Relaxed structures: P-31m Ta2N(0001) on Fd-3m LaRu2(111)

1 cell of Ta2N(0001) on 1 of LaRu2(111), with [2-1-10] along [10-1]; the film is strained by +2.6% and +2.6% in the plane and −2.7% along its normal. The learned potential PET-MAD placed the film on the substrate, for up to three pairs of terminations. DFT then relaxed up to 6 Å on each side of the interface, with the rest of the substrate held and the rest of the film rigid, and the same atoms of each slab alone.

The interface (6 La, 9 N, 12 Ru and 18 Ta atoms), relaxed in r2SCAN+rVV10:
45
Lattice="5.4147 0 0 -2.7073 4.6892 0 0 0 40.96" pbc="T T F"
La 2.704 4.685 6.751
Ru 2.702 0.001 8.263
Ru 1.372 2.322 8.259
Ru 4.055 2.333 8.263
La 2.695 4.685 10.005
Ru -0.011 3.122 10.446
La 2.7 1.561 11.084
Ru 0 1.563 12.721
Ru -1.354 3.908 12.721
Ru 1.354 3.908 12.721
La 2.698 1.475 14.331
Ru 2.704 4.542 14.911
La -0.019 3 15.431
Ru 2.679 3.38 17.079
Ru 1.461 0.805 17.228
Ru 3.864 0.779 17.198
La -0.05 3.03 18.692
Ru 2.692 1.537 19.636
Ta 0.903 1.506 21.478
Ta 3.621 3.008 21.493
Ta 0.825 4.638 21.455
N 2.663 4.606 22.662
Ta 4.462 1.475 23.817
Ta 1.755 3.038 23.802
Ta -0.948 4.612 23.818
N 2.659 1.483 25.034
N -0.044 3.04 25.043
Ta 0.854 1.479 26.265
Ta 3.559 3.043 26.261
Ta 0.857 4.602 26.264
N 2.661 4.606 27.453
Ta 4.465 1.49 28.634
Ta 1.754 3.036 28.636
Ta -0.942 4.606 28.636
N 2.663 1.48 29.847
N -0.046 3.045 29.849
Ta 0.861 1.482 31.053
Ta 3.566 3.039 31.053
Ta 0.858 4.604 31.055
N 2.665 4.609 32.233
Ta 4.438 1.532 33.408
Ta 1.735 2.996 33.407
Ta -0.894 4.604 33.407
N 2.662 1.477 34.279
N -0.04 3.04 34.282

The strained slab of P-31m Ta2N(0001) alone (9 N and 18 Ta atoms), relaxed in r2SCAN+rVV10:
27
Lattice="5.4147 0 0 -2.7073 4.6892 0 0 0 25.92" pbc="T T F"
Ta 0.869 1.444 6.536
Ta 3.601 2.876 6.556
Ta 0.747 4.522 6.558
N 2.648 4.522 7.647
Ta 4.458 1.393 8.859
Ta 1.751 2.967 8.851
Ta -0.966 4.524 8.857
N 2.645 1.4 10.072
N -0.054 2.959 10.072
Ta 0.844 1.399 11.304
Ta 3.548 2.966 11.296
Ta 0.849 4.524 11.297
N 2.649 4.524 12.491
Ta 4.452 1.408 13.671
Ta 1.741 2.955 13.673
Ta -0.955 4.525 13.673
N 2.65 1.399 14.884
N -0.058 2.964 14.886
Ta 0.848 1.401 16.09
Ta 3.553 2.958 16.091
Ta 0.845 4.522 16.092
N 2.652 4.527 17.27
Ta 4.425 1.45 18.445
Ta 1.722 2.914 18.444
Ta -0.906 4.523 18.444
N 2.649 1.396 19.316
N -0.053 2.959 19.319

The interface (6 La, 9 N, 12 Ru and 18 Ta atoms), relaxed in r2SCAN+rVV10:
45
Lattice="5.4147 0 0 -2.7073 4.6892 0 0 0 40.96" pbc="T T F"
La 2.704 4.685 6.688
Ru 2.702 0.001 8.2
Ru 1.372 2.322 8.196
Ru 4.055 2.333 8.2
La 2.695 4.685 9.942
Ru -0.011 3.122 10.383
La 2.7 1.561 11.021
Ru 0 1.563 12.658
Ru -1.354 3.908 12.658
Ru 1.354 3.908 12.658
La 2.638 1.587 14.287
Ru 5.305 0.028 14.815
La -0.071 3.189 15.393
Ru 4.392 0.751 16.993
Ru 1.442 0.927 17.114
Ru 2.732 2.985 17.228
La 0.094 3.35 18.742
Ru 3.036 1.689 19.417
N -0.599 1.467 20.479
Ta 1.296 1.405 21.297
Ta 1.36 4.587 21.537
Ta -1.363 2.989 21.658
N -0.488 4.669 22.725
Ta 0.402 0.016 23.874
Ta 3.102 1.55 23.856
Ta 0.414 3.115 23.909
N -0.511 1.553 25.109
N 2.228 3.124 25.111
Ta 1.303 1.571 26.336
Ta -1.403 3.123 26.336
Ta 1.312 4.688 26.336
N 2.209 0 27.52
Ta 0.395 0.004 28.701
Ta 3.115 1.569 28.703
Ta 0.407 3.119 28.703
N -0.501 1.565 29.914
N 2.209 3.129 29.912
Ta 1.303 1.578 31.131
Ta -1.406 3.118 31.133
Ta 1.319 4.689 31.134
N 2.207 0.005 32.288
Ta 3.107 1.632 33.43
Ta 0.459 3.097 33.432
Ta -2.367 4.657 33.426
N 2.209 3.127 34.367

The strained slab of P-31m Ta2N(0001) alone (9 N and 18 Ta atoms), relaxed in r2SCAN+rVV10:
27
Lattice="5.4147 0 0 -2.7073 4.6892 0 0 0 26.88" pbc="T T F"
N -0.585 1.463 6.542
Ta 1.152 1.469 7.481
Ta -1.462 2.965 7.478
Ta 1.252 4.642 7.485
N -0.589 4.589 8.679
Ta 3.027 1.461 9.8
Ta 0.308 3.018 9.796
Ta -2.4 4.594 9.794
N -0.588 1.462 11.024
N 2.118 3.026 11.037
Ta 1.213 1.468 12.257
Ta -1.493 3.021 12.257
Ta 1.221 4.586 12.257
N -0.588 4.587 13.441
Ta 3.024 1.466 14.624
Ta 0.317 3.016 14.624
Ta -2.403 4.591 14.622
N -0.591 1.462 15.835
N 2.119 3.026 15.833
Ta 1.213 1.475 17.052
Ta -1.496 3.016 17.054
Ta 1.228 4.586 17.055
N -0.591 4.591 18.209
Ta -2.457 4.554 19.347
Ta 3.016 1.529 19.351
Ta 0.369 2.994 19.353
N 2.118 3.025 20.288

The interface (6 La, 9 N, 12 Ru and 18 Ta atoms), relaxed in r2SCAN+rVV10:
45
Lattice="5.4147 0 0 -2.7073 4.6892 0 0 0 40.32" pbc="T T F"
La 2.704 4.685 6.793
Ru 2.702 0.001 8.305
Ru 1.372 2.322 8.301
Ru 4.055 2.333 8.305
La 2.695 4.685 10.047
Ru -0.011 3.122 10.489
La 2.7 1.561 11.126
Ru 0 1.563 12.763
Ru -1.354 3.908 12.763
Ru 1.354 3.908 12.763
La 2.755 1.584 14.384
Ru 0.097 0.019 14.917
La 0.049 3.18 15.486
Ru 0.995 0.715 17.131
Ru 3.964 0.907 17.204
Ru 2.652 2.959 17.357
La -0.081 3.306 18.874
Ru 2.603 1.63 19.514
N 3.546 0.16 20.695
N 0.885 1.765 20.694
Ta -0.904 1.705 21.683
Ta 1.75 3.351 21.721
Ta 1.761 0.224 21.786
N -1.851 3.267 22.943
Ta -0.062 0.125 24.13
Ta 2.647 1.683 24.092
Ta -0.059 3.249 24.115
N 3.545 0.128 25.342
N 0.854 1.686 25.343
Ta 1.752 0.126 26.571
Ta -0.959 1.678 26.571
Ta 1.744 3.246 26.571
N -1.862 3.246 27.755
Ta -0.059 0.129 28.936
Ta 2.645 1.676 28.938
Ta -0.051 3.246 28.938
N 3.554 0.12 30.146
N 0.845 1.685 30.147
Ta 1.754 0.127 31.366
Ta -0.955 1.676 31.364
Ta 1.74 3.246 31.37
N -1.862 3.247 32.545
Ta -0.087 0.192 33.641
Ta 2.607 1.619 33.641
Ta 0.016 3.237 33.643

The strained slab of P-31m Ta2N(0001) alone (9 N and 18 Ta atoms), relaxed in r2SCAN+rVV10:
27
Lattice="5.4147 0 0 -2.7073 4.6892 0 0 0 25.92" pbc="T T F"
N 3.544 0.092 6.51
N 0.839 1.654 6.51
Ta 1.771 0.145 7.394
Ta 4.48 1.599 7.393
Ta 1.676 3.218 7.393
N 3.544 3.216 8.625
Ta 5.346 0.094 9.784
Ta 2.641 1.652 9.785
Ta -0.06 3.216 9.784
N 3.543 0.087 11.016
N 0.835 1.651 11.017
Ta 1.741 0.091 12.246
Ta 4.445 1.643 12.246
Ta 1.732 3.211 12.246
N 3.541 3.211 13.431
Ta 5.345 0.095 14.611
Ta 2.634 1.641 14.613
Ta -0.062 3.211 14.614
N 3.543 0.085 15.822
N 0.834 1.65 15.823
Ta 1.742 0.092 17.041
Ta 4.449 1.641 17.04
Ta 1.728 3.211 17.045
N 3.541 3.212 18.221
Ta 5.316 0.157 19.316
Ta 2.596 1.585 19.316
Ta 0.005 3.203 19.319
